Relaxed structures from a DFT study of a free-standing (110) film of 4 cation layers cut from non-polar orthorhombic (Pbcn) ZrO2; indexed on a 5.0 × 5.6 × 5.2 Å cell, with 2 H2O taken up on each face per 39 Å² cell

They can include metastable forms, forms that only their symmetry keeps from distorting, and reference structures, such as a clean host or a free molecule. Many lattices were held, and may come from another functional. Learned potentials proposed many of the starting structures, and made any amorphous part.

A film (8 H, 36 O and 16 Zr atoms), relaxed in r2SCAN+rVV10:
60
Lattice="5.183 0 0 0 7.5377 0 0 0 31.9" pbc="T T F"
H 3.543 2.105 6.983
H 4.086 4.867 7.499
O 3.51 2.584 7.811
O 4.249 5.747 7.863
H 0.402 0.371 8.515
H 1.454 4.878 8.528
O 5.088 0.471 9.334
O 1.83 5.096 9.387
Zr 3.713 6.086 9.745
Zr 3.672 2.188 9.757
O 2.604 0.299 9.868
O 4.491 4.054 10.165
O 1.939 2.573 10.761
Zr 1.153 0.415 11.277
Zr 1.057 4.317 11.308
O 5.046 6.287 11.386
O 4.678 1.715 11.574
O 2.444 5.869 11.666
O 2.145 0.864 12.967
O 5.074 4.153 13.012
Zr 3.803 5.797 13.267
Zr 3.809 2.132 13.397
O 2.521 3.785 13.407
O 4.73 0.077 13.681
O 2.232 6.099 14.618
O 0.085 2.304 14.844
Zr 1.222 0.312 14.866
Zr 1.187 4.077 14.988
O 4.878 5.484 15.202
O 2.725 1.731 15.304
O 2.464 4.182 16.596
O 0.308 0.434 16.698
Zr 4 1.843 16.912
Zr 3.963 5.606 17.033
O 5.104 3.613 17.054
O 2.955 7.356 17.283
O 0.456 5.839 18.216
O 2.669 2.133 18.496
Zr 1.377 3.783 18.503
Zr 1.382 0.116 18.632
O 0.115 1.765 18.887
O 3.041 5.053 18.932
O 2.741 0.046 20.233
O 0.506 4.203 20.324
O 0.138 7.169 20.512
Zr 4.126 1.601 20.588
Zr 4.031 5.505 20.623
O 3.245 3.344 21.139
O 0.693 1.864 21.732
O 2.579 5.619 22.031
Zr 1.511 3.729 22.142
Zr 1.471 7.372 22.154
O 3.354 0.823 22.51
O 0.096 5.447 22.564
H 3.726 1.047 23.369
H 4.782 5.547 23.383
O 0.938 0.172 24.036
O 1.672 3.333 24.087
H 1.1 1.052 24.401
H 1.637 3.81 24.917

A film (8 H, 36 O and 16 Zr atoms), relaxed in r2SCAN+rVV10:
60
Lattice="5.183 0 0 0 7.5377 0 0 0 31.2" pbc="T T F"
H 2.332 2.395 7.019
H 0.258 6.162 7.02
O 2.988 2.917 7.486
O 4.784 6.683 7.486
H 0.32 0.701 8.071
H 2.268 4.471 8.069
O 0.399 1.437 8.717
O 2.188 5.207 8.716
Zr 3.871 2.523 9.241
Zr 3.899 6.291 9.241
O 2.979 0.566 9.478
O 4.793 4.335 9.477
O 2.24 2.899 10.476
O 0.348 6.668 10.476
Zr 1.33 0.901 10.701
Zr 1.259 4.67 10.701
O 4.87 2.088 11.18
O 2.903 5.854 11.18
O 2.264 0.922 12.508
O 0.327 4.69 12.509
Zr 3.9 2.116 12.98
Zr 3.874 5.886 12.98
O 4.844 0.129 13.224
O 2.932 3.898 13.226
O 0.344 2.448 14.228
O 2.248 6.217 14.228
Zr 1.295 0.469 14.463
Zr 1.297 4.237 14.463
O 2.939 1.654 14.93
O 4.838 5.426 14.93
O 0.348 0.489 16.267
O 2.245 4.259 16.266
Zr 3.889 1.678 16.733
Zr 3.888 5.446 16.733
O 4.841 3.468 16.968
O 2.937 7.237 16.97
O 2.257 2.017 17.973
O 0.336 5.786 17.974
Zr 1.311 0.025 18.218
Zr 1.283 3.794 18.218
O 4.865 1.233 18.686
O 2.914 5 18.686
O 2.288 0.066 20.015
O 0.308 3.833 20.015
Zr 3.927 1.261 20.491
Zr 3.853 5.03 20.491
O 2.939 3.028 20.715
O 4.841 6.797 20.714
O 0.391 1.592 21.717
O 2.206 5.36 21.716
Zr 1.311 3.405 21.953
Zr 1.286 7.175 21.953
O 2.998 0.722 22.476
O 4.784 4.493 22.474
H 2.918 1.457 23.123
H 4.862 5.228 23.122
O 2.193 3.011 23.709
O 0.402 6.782 23.708
H 2.846 3.532 24.181
H 4.93 7.304 24.176

A film (8 H, 36 O and 16 Zr atoms), relaxed in r2SCAN+rVV10:
60
Lattice="5.183 0 0 0 7.5377 0 0 0 31.1" pbc="T T F"
H 2.594 3.484 6.998
H 5.146 7.258 7.006
O 2.835 2.662 7.432
O 4.905 6.432 7.434
H 1.162 1.876 8.048
H 1.391 5.649 8.048
O 0.462 1.528 8.639
O 2.092 5.3 8.637
Zr 3.85 2.52 9.15
Zr 3.887 6.288 9.151
O 3.004 0.577 9.414
O 4.734 4.345 9.412
O 2.253 2.928 10.418
O 0.302 6.697 10.421
Zr 1.318 0.91 10.63
Zr 1.237 4.678 10.627
O 4.861 2.08 11.106
O 2.88 5.845 11.106
O 2.255 0.935 12.429
O 0.309 4.7 12.429
Zr 3.89 2.136 12.904
Zr 3.859 5.905 12.901
O 4.827 0.145 13.161
O 2.923 3.913 13.164
O 0.337 2.465 14.149
O 2.229 6.233 14.145
Zr 1.283 0.487 14.389
Zr 1.285 4.256 14.39
O 2.932 1.665 14.856
O 4.82 5.437 14.855
O 0.341 0.501 16.194
O 2.231 4.273 16.193
Zr 3.879 1.683 16.66
Zr 3.879 5.452 16.661
O 4.829 3.475 16.896
O 2.929 7.243 16.897
O 2.246 2.025 17.898
O 0.328 5.794 17.901
Zr 1.303 0.034 18.145
Zr 1.273 3.803 18.144
O 4.853 1.237 18.615
O 2.906 5.004 18.615
O 2.276 0.073 19.943
O 0.301 3.839 19.943
Zr 3.918 1.262 20.421
Zr 3.843 5.031 20.42
O 2.932 3.031 20.646
O 4.83 6.799 20.646
O 0.383 1.595 21.646
O 2.195 5.364 21.645
Zr 1.303 3.409 21.883
Zr 1.277 7.179 21.883
O 2.99 0.723 22.407
O 4.773 4.493 22.405
H 2.908 1.46 23.052
H 4.854 5.23 23.05
O 2.187 3.014 23.637
O 0.39 6.785 23.635
H 2.846 3.534 24.102
H 4.908 7.305 24.092

A film (8 H, 36 O and 16 Zr atoms), relaxed in r2SCAN+rVV10:
60
Lattice="5.183 0 0 0 7.5377 0 0 0 31.2" pbc="T T F"
H 2.317 2.394 7.028
H 0.257 6.164 7.015
O 2.983 2.915 7.483
O 4.783 6.684 7.482
H 0.318 0.7 8.066
H 2.268 4.471 8.066
O 0.399 1.437 8.712
O 2.187 5.207 8.712
Zr 3.871 2.523 9.236
Zr 3.898 6.291 9.236
O 2.978 0.567 9.473
O 4.792 4.335 9.472
O 2.24 2.899 10.471
O 0.346 6.668 10.472
Zr 1.329 0.901 10.697
Zr 1.258 4.67 10.696
O 4.87 2.088 11.175
O 2.901 5.855 11.175
O 2.264 0.922 12.503
O 0.325 4.688 12.504
Zr 3.899 2.117 12.975
Zr 3.874 5.886 12.975
O 4.844 0.129 13.219
O 2.93 3.898 13.221
O 0.343 2.448 14.224
O 2.248 6.217 14.223
Zr 1.295 0.469 14.458
Zr 1.296 4.238 14.458
O 2.938 1.655 14.925
O 4.837 5.427 14.925
O 0.348 0.489 16.262
O 2.245 4.26 16.262
Zr 3.889 1.678 16.728
Zr 3.888 5.447 16.728
O 4.841 3.468 16.962
O 2.937 7.237 16.965
O 2.259 2.017 17.968
O 0.336 5.786 17.97
Zr 1.312 0.025 18.214
Zr 1.283 3.794 18.213
O 4.866 1.235 18.681
O 2.913 5.001 18.681
O 2.29 0.067 20.01
O 0.307 3.834 20.01
Zr 3.928 1.263 20.485
Zr 3.853 5.032 20.485
O 2.939 3.03 20.71
O 4.843 6.798 20.708
O 0.392 1.593 21.711
O 2.207 5.362 21.711
Zr 1.312 3.406 21.948
Zr 1.287 7.176 21.948
O 2.999 0.724 22.47
O 4.785 4.495 22.468
H 2.919 1.458 23.119
H 4.861 5.228 23.117
O 2.19 3.012 23.705
O 0.403 6.784 23.703
H 2.837 3.533 24.185
H 4.93 7.307 24.169

A film (8 H, 36 O and 16 Zr atoms), relaxed in r2SCAN+rVV10:
60
Lattice="5.183 0 0 0 7.5377 0 0 0 31.1" pbc="T T F"
H 2.616 3.485 7.014
H 5.17 7.254 7.019
O 2.857 2.662 7.448
O 4.929 6.43 7.45
H 1.185 1.877 8.062
H 1.414 5.647 8.063
O 0.485 1.529 8.652
O 2.116 5.299 8.653
Zr 3.874 2.521 9.165
Zr 3.91 6.289 9.166
O 3.027 0.577 9.428
O 4.758 4.346 9.429
O 2.277 2.928 10.436
O 0.325 6.697 10.436
Zr 1.341 0.91 10.643
Zr 1.261 4.679 10.644
O 4.883 2.079 11.12
O 2.902 5.847 11.121
O 2.273 0.934 12.444
O 0.329 4.701 12.444
Zr 3.907 2.138 12.916
Zr 3.879 5.908 12.917
O 4.845 0.147 13.176
O 2.941 3.916 13.177
O 0.352 2.466 14.164
O 2.25 6.235 14.162
Zr 1.3 0.486 14.404
Zr 1.303 4.255 14.404
O 2.946 1.67 14.869
O 4.842 5.441 14.869
O 0.354 0.504 16.207
O 2.251 4.275 16.206
Zr 3.893 1.691 16.672
Zr 3.895 5.459 16.673
O 4.847 3.48 16.907
O 2.943 7.249 16.908
O 2.261 2.03 17.909
O 0.345 5.799 17.911
Zr 1.317 0.04 18.157
Zr 1.29 3.809 18.156
O 4.868 1.244 18.626
O 2.923 5.01 18.627
O 2.293 0.079 19.954
O 0.318 3.845 19.954
Zr 3.934 1.267 20.433
Zr 3.861 5.036 20.431
O 2.948 3.036 20.656
O 4.847 6.804 20.655
O 0.4 1.601 21.658
O 2.212 5.37 21.656
Zr 1.319 3.416 21.893
Zr 1.294 7.185 21.893
O 3.007 0.726 22.42
O 4.789 4.497 22.418
H 2.923 1.466 23.061
H 4.873 5.237 23.06
O 2.216 3.019 23.64
O 0.397 6.789 23.64
H 2.89 3.535 24.086
H 4.905 7.305 24.086

A film (8 H, 36 O and 16 Zr atoms), relaxed in r2SCAN+rVV10:
60
Lattice="5.183 0 0 0 7.5377 0 0 0 31.8" pbc="T T F"
H 3.88 5.857 6.989
H 3.43 0.972 7.541
O 3.904 6.346 7.812
O 3.281 1.868 7.876
H 0.864 1.035 8.536
H 1.909 4.077 8.523
O 2.421 4.167 9.334
O 0.517 1.299 9.394
Zr 3.79 2.274 9.747
O 4.907 4.033 9.807
Zr 3.836 5.917 9.761
O 3.048 0.241 10.219
O 0.445 6.286 10.686
Zr 1.154 4.129 11.239
Zr 1.238 0.519 11.319
O 2.471 2.477 11.44
O 5.078 2.147 11.615
O 2.896 5.364 11.586
O 2.478 0.271 12.986
O 0.309 4.675 12.988
O 5.054 0.012 13.195
Zr 3.75 1.995 13.251
Zr 3.746 5.867 13.386
O 2.949 3.814 13.824
O 0.373 2.283 14.376
Zr 1.168 0.236 14.825
Zr 1.135 4.102 14.93
O 2.423 6.053 15.012
O 2.944 1.411 15.183
O 5.021 5.805 15.214
O 0.353 0.732 16.612
O 2.433 3.875 16.581
O 5.017 3.626 16.784
Zr 3.727 5.578 16.867
Zr 3.759 1.911 16.969
O 2.966 7.396 17.421
O 0.359 5.865 17.973
Zr 1.157 3.811 18.413
Zr 1.16 0.149 18.542
O 2.462 2.128 18.599
O 5.069 1.87 18.812
O 2.905 5 18.809
O 0.31 4.31 20.213
O 2.488 7.529 20.181
O 5.064 7.197 20.358
Zr 3.833 1.613 20.482
Zr 3.751 5.541 20.558
O 3.041 3.385 21.112
O 0.46 1.894 21.582
Zr 1.251 3.755 22.04
O 2.32 5.639 21.989
Zr 1.203 7.396 22.05
O 3.113 0.833 22.406
O 5.017 5.504 22.464
H 3.457 1.098 23.265
H 4.507 5.597 23.275
O 0.695 0.26 23.921
O 1.327 3.329 23.989
H 0.844 1.155 24.261
H 1.306 3.818 24.811

A film (8 H, 36 O and 16 Zr atoms), relaxed in r2SCAN+rVV10:
60
Lattice="5.183 0 0 0 7.5377 0 0 0 31.8" pbc="T T F"
H 3.904 5.849 6.996
H 3.442 0.976 7.537
O 3.921 6.345 7.816
O 3.294 1.871 7.876
H 0.864 1.024 8.537
H 1.917 4.077 8.527
O 2.429 4.167 9.337
O 0.525 1.298 9.395
Zr 3.798 2.273 9.749
O 4.915 4.032 9.811
Zr 3.845 5.916 9.765
O 3.057 0.24 10.221
O 0.454 6.285 10.688
Zr 1.163 4.127 11.243
Zr 1.245 0.517 11.321
O 2.478 2.475 11.443
O 5.087 2.146 11.617
O 2.904 5.363 11.589
O 2.486 0.269 12.987
O 0.315 4.674 12.99
O 5.062 0.011 13.195
Zr 3.757 1.995 13.253
Zr 3.751 5.868 13.389
O 2.955 3.814 13.826
O 0.381 2.282 14.376
Zr 1.174 0.235 14.826
Zr 1.139 4.103 14.928
O 2.428 6.052 15.014
O 2.952 1.409 15.183
O 5.027 5.807 15.215
O 0.36 0.733 16.612
O 2.437 3.872 16.58
O 5.02 3.627 16.781
Zr 3.731 5.578 16.868
Zr 3.764 1.91 16.97
O 2.972 7.397 17.42
O 0.364 5.865 17.97
Zr 1.161 3.81 18.406
Zr 1.166 0.148 18.542
O 2.468 2.128 18.599
O 5.075 1.871 18.808
O 2.909 5 18.805
O 0.317 4.311 20.207
O 2.495 7.529 20.178
O 5.07 7.198 20.354
Zr 3.839 1.613 20.477
Zr 3.758 5.541 20.553
O 3.05 3.386 21.109
O 0.467 1.895 21.576
Zr 1.258 3.756 22.032
O 2.328 5.64 21.983
Zr 1.21 7.397 22.045
O 3.119 0.835 22.402
O 5.025 5.505 22.458
H 3.46 1.104 23.261
H 4.515 5.597 23.27
O 0.702 0.26 23.918
O 1.334 3.332 23.981
H 0.852 1.154 24.258
H 1.31 3.822 24.804
